Relaxed structures from a DFT study of gaseous Ta(OMe)3; name: trimethoxotantalum

They can include metastable forms and fragments. An ion may have rearranged or come apart. Learned potentials proposed many of the starting structures.

The neutral form of Ta(OMe)3 (3 C, 9 H, 3 O and 1 Ta atoms, singlet), relaxed in ωB97X-D3(BJ):
16
pbc="F F F"
Ta 0.008 -0.012 0.004
C -2.923 -1.188 0.785
O -1.664 -0.686 0.442
H -3.711 -0.588 0.301
H -3.065 -1.148 1.877
H -3.017 -2.235 0.453
C 1.258 -0.585 -2.946
O 0.731 -0.342 -1.673
H 0.486 -1.021 -3.601
H 2.103 -1.289 -2.875
H 1.613 0.357 -3.394
C 1.663 1.777 2.16
O 0.951 0.999 1.24
H 2.11 2.647 1.653
H 2.467 1.177 2.617
H 0.99 2.136 2.956

The cation of Ta(OMe)3 (3 C, 9 H, 3 O and 1 Ta atoms, charge +1, doublet), relaxed in ωB97X-D3(BJ):
16
pbc="F F F"
Ta 0.001 -0.004 -0.001
C -1.176 0.533 -2.987
O -0.654 0.291 -1.681
H -1.611 -0.4 -3.371
H -0.352 0.859 -3.638
H -1.944 1.315 -2.927
C 2.129 -2.411 0.514
O 1.197 -1.353 0.292
H 1.937 -2.853 1.501
H 2.006 -3.167 -0.274
H 3.145 -1.993 0.48
C -0.958 1.877 2.475
O -0.539 1.053 1.387
H -0.337 2.783 2.486
H -0.831 1.321 3.414
H -2.013 2.146 2.331

The anion of Ta(OMe)3 (3 C, 9 H, 3 O and 1 Ta atoms, charge -1, doublet), relaxed in ωB97X-D3(BJ):
16
pbc="F F F"
Ta 0.049 0.373 -0.165
C -2.426 -1.139 0.729
O -1.872 0.019 0.178
H -3.427 -1.335 0.288
H -2.56 -1.048 1.827
H -1.803 -2.04 0.553
C 0.955 -0.633 -3.106
O 0.287 -0.277 -1.952
H 0.29 -1.203 -3.788
H 1.836 -1.268 -2.887
H 1.313 0.26 -3.656
C 1.495 1.671 2.419
O 0.609 1.16 1.492
H 1.894 2.654 2.097
H 2.358 0.993 2.572
H 1 1.814 3.401
